Relaxed structures: amorphous Si78Zr22 oxynitride with 76% N

A learned potential made each cell by melting and quenching, and DFT then relaxed it at 0 K.

A cell of the glass, with its volume free (N44O14Si31Zr9), relaxed in r2SCAN+rVV10:
98
Lattice="10.3997 0 0 0 10.3997 0 0 0 10.3997" pbc="T T T"
Si 9.408 3.082 0.118
Si 2.62 6.803 0.092
Si 8.892 10.363 0.141
Zr 2.876 3.398 0.268
N 4.465 10.31 0.291
N 4.215 7.47 0.422
O 7.039 1.093 0.528
Si 5.356 1.397 0.466
N 2 1.383 0.813
N 0.43 3.775 0.867
O 5.974 5.493 0.944
O 6.441 8.459 0.983
N 1.821 9.123 1.012
Si 0.137 5.476 1.088
Si 2.946 10.396 1.074
N 1.465 6.572 1.385
N 8.508 3.006 1.645
N 9.092 0.037 1.874
Si 7.173 1.94 1.986
N 5.474 2.195 1.991
Zr 0.19 1.605 2.181
O 2.799 3.52 2.323
Zr 5.663 6.98 2.337
N 9.436 5.533 2.43
Si 1.334 8.046 2.378
O 3.471 0.182 2.61
Si 9.135 3.963 3.011
N 10.24 8.073 3.218
N 4.09 5.854 3.255
Si 8.684 0.007 3.549
N 7.569 1.344 3.545
Si 2.957 4.612 3.53
Si 9.111 6.834 3.522
Zr 4.25 1.96 3.686
N 7.352 7.07 3.683
N 2.439 8.413 3.678
N 10.295 3.036 3.857
Si 3.726 9.513 3.891
N 5.112 8.476 4.042
O 7.826 3.976 4.075
N 10.255 0.482 4.224
O 1.729 5.478 4.359
N 3.297 3.457 4.733
Si 7.384 2.479 4.784
Si 6.711 8.4 4.849
N 8.099 9.429 4.818
O 3.839 0.381 4.886
Zr 3.439 6.967 4.965
N 5.763 2.703 5.052
N 9.436 6.268 5.14
Si 10.239 1.922 5.192
Zr 0.106 8.806 5.299
Zr 7.116 5.638 5.418
Si 0.596 5.775 5.609
Si 4.62 3.736 5.716
N 5.001 5.415 5.877
N 8.564 2.073 6.085
N 1.343 7.206 6.175
O 1.562 9.82 6.2
N 6.737 7.481 6.332
O 5.897 9.942 6.306
N 1.091 1.917 6.477
N 3.693 8.289 6.751
N 0.444 4.672 6.936
Zr 7.626 0.178 7.005
N 7.664 4.578 7.028
O 9.421 8.936 7.146
Si 2.065 0.53 7.22
Si 4.641 9.566 7.322
Si 1.212 3.295 7.43
N 4.271 3.533 7.392
Si 4.497 5.24 7.538
O 2.995 5.856 7.482
Si 2.426 7.408 7.49
N 3.815 0.7 7.589
Si 7.783 3.014 7.649
N 6.525 1.881 7.806
Si 6.396 7.425 7.989
Si 4.813 2.088 8.14
Zr 9.206 5.396 8.217
N 5.555 6.036 8.615
O 7.989 7.294 8.634
Si 8.913 8.712 8.685
N 5.568 8.807 8.654
N 1.425 0.02 8.803
N 1.652 2.823 8.946
N 8.783 3.489 8.993
N 8.049 10.132 8.998
N 1.914 7.647 9.111
Si 1.116 1.4 9.718
N 4.598 2.456 9.805
Si 1.123 9.005 9.791
O 9.901 5.854 10.018
N 3.335 5.282 10.089
N 9.87 8.863 10.071
Si 4.925 5.925 10.214
N 9.911 1.42 10.35
Si 5.236 8.822 10.358

A cell of the glass, with its volume free (N44O14Si31Zr9), relaxed in r2SCAN+rVV10:
98
Lattice="10.5478 0 0 0 10.5478 0 0 0 10.5478" pbc="T T T"
N 8.868 8.662 0.041
Si 5.797 2.872 0.078
N 10.241 3.543 0.16
Si 9.111 6.981 0.392
N 9.316 0.975 0.469
Si 1.362 3.706 0.483
O 7.575 3.523 0.603
N 2.35 10.48 0.929
N 0.185 6.799 0.979
Si 9.21 2.536 1.083
N 7.704 6.438 1.229
Zr 5.697 7.098 1.198
Si 8.927 9.97 1.19
Si 2.719 8.888 1.321
O 4.358 8.707 1.435
N 5.218 2.257 1.488
N 4.338 5.457 1.549
Si 7.716 4.804 1.695
Zr 2.824 1.539 2.132
N 1.736 3.419 2.136
O 10.199 9.769 2.147
N 7.633 10.168 2.269
Si 0.631 7.048 2.645
N 9.04 4.861 2.711
N 1.813 8.412 2.69
N 8.823 2.328 2.764
O 6.445 4.766 2.75
Si 4.8 4.705 3.003
Si 5.329 1.818 3.138
N 6.18 7.464 3.231
Si 0.866 9.831 3.169
N 4.265 0.476 3.27
O 1.425 0.793 3.308
Si 8.181 0.864 3.339
O 9.754 7.397 3.389
Zr 5.779 9.619 3.402
N 1.445 5.812 3.514
Si 1.245 4.094 3.581
Zr 8.073 6.473 3.824
N 4.631 3.203 3.871
N 6.634 1.179 4.046
Si 8.98 3.699 3.951
N 4.236 5.784 4.28
N 10.546 3.482 4.569
Si 5.247 7.086 4.612
N 0.571 9.349 4.736
Si 2.594 5.72 4.81
O 4.272 8.408 4.771
N 8.821 0.517 4.936
N 2.466 4.019 5.036
N 7.903 4.552 5.026
N 6.799 9.292 5.342
Si 7.194 0.392 5.518
Si 4.058 3.356 5.513
Zr 2.349 8.599 5.491
Si 10.173 10.379 5.681
N 6.423 6.69 5.865
N 2.129 6.602 6.187
Zr 1.028 2.965 6.265
Si 6.802 4.942 6.279
N 0.602 1.03 6.408
O 3.45 2.067 6.355
O 9.911 6.738 6.49
N 5.213 4.073 6.595
Si 6.666 8.253 6.733
N 6.526 1.101 6.853
N 2.577 9.755 7.082
Si 0.78 6.109 7.178
N 10.212 9.428 7.177
Zr 4.43 0.46 7.325
N 0.456 4.475 7.562
N 5.324 8.94 7.607
Si 1.062 10.399 7.559
Si 9.699 7.89 7.66
N 7.287 4.589 7.887
N 7.96 8.034 7.92
Si 7.433 1.4 8.248
Si 5.801 3.801 8.268
N 8.992 2.183 8.378
N 0.603 7.154 8.59
Zr 9.268 4.247 8.739
N 8.066 0.001 8.981
N 0.785 0.455 9.132
N 6.192 2.243 9.076
N 3.725 0.251 9.203
Si 9.597 0.871 9.322
Zr 4.355 8.711 9.301
Si 7.679 8.961 9.361
O 9.028 6.035 9.638
N 4.912 4.123 9.767
O 4.468 6.695 9.875
Si 2.264 0.728 9.989
Si 1.258 6.739 10.159
O 6.26 8.596 10.155
N 2.12 5.171 10.296
O 2.278 2.343 10.487
Si 3.86 5.276 10.473
O 2.352 7.992 10.493

A cell of the glass, with its volume free (N44O14Si32Zr8), relaxed in r2SCAN+rVV10:
98
Lattice="10.469 0 0 0 10.469 0 0 0 10.469" pbc="T T T"
Zr 7.154 3.623 0.132
Zr 3.858 5.284 0.08
N 9.143 8.784 0.086
O 1.311 9.445 0.137
Si 6.364 0.235 0.359
N 3.041 1.062 0.433
Si 9.754 2.446 0.706
O 0.463 3.554 0.726
N 10.34 0.885 0.943
Si 1.509 0.359 0.952
O 4.538 6.884 0.96
Si 4.234 8.453 1.043
N 6.083 1.865 1.072
Si 0.743 5.14 1.066
O 8.265 5.205 1.098
N 5.586 9.475 1.228
Zr 9.183 7.177 1.449
Si 9.343 9.98 1.387
Si 4.273 1.857 1.467
N 4.12 3.538 1.609
N 2.308 5.439 1.596
N 7.777 0.14 1.778
N 8.578 2.876 1.99
Si 7.356 1.699 2.364
O 7.374 7.465 2.382
O 1.698 0.203 2.539
Si 8.637 4.549 2.599
N 10.264 5.349 2.635
N 3.37 8.49 2.596
N 9.875 8.856 2.588
Si 3.141 4.413 2.66
N 4.247 0.807 2.852
Zr 6.474 9.006 3.07
Si 3.03 10.077 3.227
O 4.036 5.602 3.532
N 1.997 3.789 3.773
N 7.539 4.912 3.779
N 6.736 1.798 3.921
Si 3.326 7.18 3.869
Si 0.897 5.148 4.022
Si 5.147 1.248 4.228
Si 9.566 9.397 4.183
N 9.916 0.65 4.5
Zr 6.026 5.731 4.624
N 4.825 7.64 4.627
N 7.919 9.392 4.566
N 1.697 6.632 4.67
N 2.575 10.077 4.835
N 4.052 2.39 4.939
O 0.025 4.321 5.135
Si 0.951 0.127 5.183
Si 2.373 2.884 5.211
N 5.481 10.285 5.18
Zr 7.969 0.818 5.37
N 0.239 8.993 5.477
Si 5.495 8.633 5.834
Si 0.627 7.418 6.023
N 1.534 1.55 6.115
N 9.499 6.547 6.095
O 6.803 7.511 6.089
N 5.752 4.416 6.246
Si 4.458 3.335 6.381
Zr 3.683 0.271 6.505
N 2.83 3.948 6.511
Si 9.748 4.872 6.463
O 8.45 3.891 6.648
Si 8.202 7.218 7.02
N 4.647 8.946 7.242
N 4.606 1.972 7.34
N 7.466 1.215 7.412
Si 7.032 4.289 7.394
N 1.085 7.479 7.743
N 0.355 4.824 7.757
Si 1.254 1.309 7.854
Si 1.902 4.096 7.944
N 8.787 8.504 7.941
N 7.481 5.874 8.004
N 10.202 0.617 8.195
Si 5.973 1.694 8.232
N 2.403 0.092 8.27
Si 8.676 1.254 8.632
O 1.656 2.646 8.641
O 4.719 6.556 8.64
N 6.448 3.311 8.685
Si 4.789 8.239 8.741
Si 0.915 6.097 8.833
Zr 0.373 9.092 8.85
N 2.398 5.21 9.128
Si 6.319 6.393 9.119
Si 7.949 8.875 9.323
N 5.303 0.585 9.404
N 6.463 8.069 9.366
Si 3.597 0.12 9.562
O 7.716 0.063 9.626
N 8.773 2.514 9.784
N 3.74 8.879 9.905
O 6.062 5.315 10.296
N 0.171 6.297 10.385

A cell of the glass, with its volume free (N44O14Si31Zr9), relaxed in r2SCAN+rVV10:
98
Lattice="10.4703 0 0 0 10.4703 0 0 0 10.4703" pbc="T T T"
Si 1.257 1.129 0.003
O 7.294 2.271 0.037
N 1.303 4.097 0.209
N 8.45 10.335 0.276
Zr 4.848 4.895 0.455
Zr 1.244 6.147 0.482
Si 7.539 3.731 0.608
Si 4.193 1.499 0.655
O 10.435 1.793 0.722
N 9.172 4.021 0.836
N 5.562 0.534 0.904
O 2.593 0.966 0.981
N 4.149 3.069 1.227
N 3.165 5.625 1.189
O 2.191 8.303 1.211
N 9.354 7.764 1.444
Si 5.976 8.057 1.432
N 6.128 6.403 1.616
Si 8.687 9.35 1.727
Si 9.876 2.86 1.907
Zr 2.386 3.837 1.864
N 6.587 3.982 2.128
N 4.693 8.912 2.289
N 7.098 9.073 2.27
N 0.56 5.75 2.372
Si 5.914 10.284 2.432
Si 3.116 8.441 2.64
N 8.653 2.352 2.944
Si 9.593 6.733 2.866
N 0.783 2.744 2.982
Si 6.735 5.608 2.992
N 9.451 10.219 3.044
Si 7.037 2.769 3.262
N 6.645 1.031 3.392
N 8.265 5.976 3.43
N 2.996 6.942 3.588
Si 1.422 6.258 3.72
Si 8.368 0.868 3.77
N 2.531 9.645 3.765
Zr 0.831 0.286 3.9
N 0.176 7.413 4.129
N 5.548 5.65 4.37
Si 0.863 3.293 4.6
N 1.659 4.846 4.752
Si 4.227 6.653 4.796
N 7.105 3.4 4.907
O 4.364 3.336 5.048
N 1.79 1.89 5.228
Si 3.573 9.685 5.188
O 4.396 8.222 5.325
N 4.539 0.565 5.362
O 9.939 3.484 5.362
Si 5.728 4.247 5.406
N 8.667 1.216 5.492
Si 3.619 1.975 5.574
Si 0.274 8.037 5.685
N 0.147 9.78 5.733
Si 8.486 3.001 5.942
O 1.732 7.278 6.14
Si 1.951 5.525 6.296
N 3.649 5.891 6.423
Si 9.135 10.416 6.523
O 8.081 9.141 6.639
N 2.715 9.722 6.736
N 9.925 7.258 6.969
N 5.88 4.586 7.092
Zr 1.405 0.797 7.177
N 3.387 1.985 7.229
N 8.47 3.695 7.529
N 1.12 5.038 7.632
Si 8.511 7.884 7.588
Zr 3.215 7.984 7.631
O 5.254 8.633 7.723
Zr 4.876 0.285 7.841
Si 4.455 5.143 7.798
N 9.782 0.442 8.017
Si 7.292 4.769 8.085
N 7.361 6.724 8.09
Si 0.385 6.468 8.216
N 6.576 0.506 8.638
Si 3.138 2.687 8.72
O 4.723 6.483 8.811
Si 5.977 7.595 8.75
N 1.538 2.042 9.031
N 3.781 4.2 8.979
N 1.599 7.487 9.062
O 9.023 8.475 9.065
Zr 10.317 3.78 9.355
O 3.353 9.318 9.364
O 4.128 1.564 9.488
N 9.918 5.878 9.496
Si 9.553 10.016 9.46
N 6.994 4.814 9.822
Si 1.978 8.846 10.087
N 0.733 10.006 10.094
N 6.437 8.09 10.242
Si 6.966 0.7 10.253
Zr 8.15 6.677 10.445

A cell of the glass, with its volume free (N44O14Si31Zr9), relaxed in r2SCAN+rVV10:
98
Lattice="10.4479 0 0 0 10.4479 0 0 0 10.4479" pbc="T T T"
Si 1.514 6.889 0.046
N 4.368 0.717 0.271
O 8.854 1.157 0.342
Si 5.182 9.673 0.349
N 6.214 2.704 0.401
Si 0.581 3.952 0.378
N 2.809 6.052 0.697
N 8.764 6.929 0.675
Si 10.033 0.194 0.751
Si 7.056 7.37 0.864
N 1.084 0.93 0.976
N 9.496 4.072 1.014
Si 9.72 8.302 0.964
N 6.717 9.093 1.146
O 4.207 8.668 1.319
O 0.737 7.634 1.373
N 1.791 3.542 1.56
Si 2.65 5.014 2.035
N 6.696 6.215 2.04
N 9.315 9.581 2.04
Si 6.43 2.447 2.112
Si 1.301 1.999 2.311
O 7.141 0.992 2.397
Si 7.613 9.913 2.378
Zr 8.601 5.205 2.486
N 4.151 4.935 2.78
N 7.57 3.447 2.853
O 5.059 2.368 3.001
Si 4.164 8.75 3.026
N 1.498 5.692 3.143
Si 5.462 5.975 3.182
O 10.391 2.05 3.254
N 2.534 1.46 3.369
O 2.593 8.681 3.398
O 4.965 7.491 3.571
Si 4.162 1.216 3.71
O 9.276 7.258 3.658
Zr 1.01 7.589 3.672
N 4.88 10.143 3.776
N 7.443 9.473 4.068
N 9.65 4.579 4.31
Zr 8.793 2.651 4.41
Si 0.888 4.823 4.504
N 5.962 5.168 4.578
Si 8.734 8.532 4.584
Zr 4.048 4.148 4.708
O 10.249 9.219 4.886
Si 2.234 1.936 5.02
N 1.883 3.573 5.049
Si 6.115 10.097 5.09
N 3.994 1.851 5.377
O 3.509 5.888 5.502
N 0.853 6.267 5.584
O 1.506 0.723 5.751
N 6.68 1.255 5.789
O 8.195 7.807 5.912
N 9.328 1.114 5.972
Zr 9.182 5.961 6.083
Si 0.114 10.426 6.071
N 7.883 4.104 6.165
Si 6.36 4.895 6.156
Si 2.337 6.301 6.496
N 5.486 9.382 6.541
Si 5.309 2.023 6.598
N 5.095 3.771 6.828
O 2.572 7.873 6.868
Si 8.046 0.977 7.105
N 6.586 6.179 7.221
N 10.096 4.538 7.386
N 0.437 9.506 7.506
Si 8.6 3.787 7.673
N 2.444 5.05 7.765
Zr 6.835 8.242 7.78
N 8.151 9.895 7.906
Si 4.657 10.133 7.933
Si 2.014 8.936 8.007
N 5.415 1.25 8.149
N 8.166 2.284 8.246
Si 3.941 4.214 8.232
N 2.948 10.366 8.154
N 9.125 7.347 8.321
Si 0.961 4.478 8.416
Si 9.538 9.032 8.454
Si 6.485 5.655 8.847
N 8.046 4.847 9.101
N 4.871 5.275 9.132
N 3.687 2.867 9.232
N 5.152 9.042 9.173
N 0.927 3.077 9.387
N 2.219 7.931 9.397
Si 9.178 6.174 9.541
Zr 2.358 1.334 9.707
Si 5.066 1.966 9.774
N 0.442 5.627 9.83
N 6.481 7.077 9.763
Zr 4.173 7.063 9.949
N 10.034 9.304 10.081
Zr 8.19 2.895 10.304
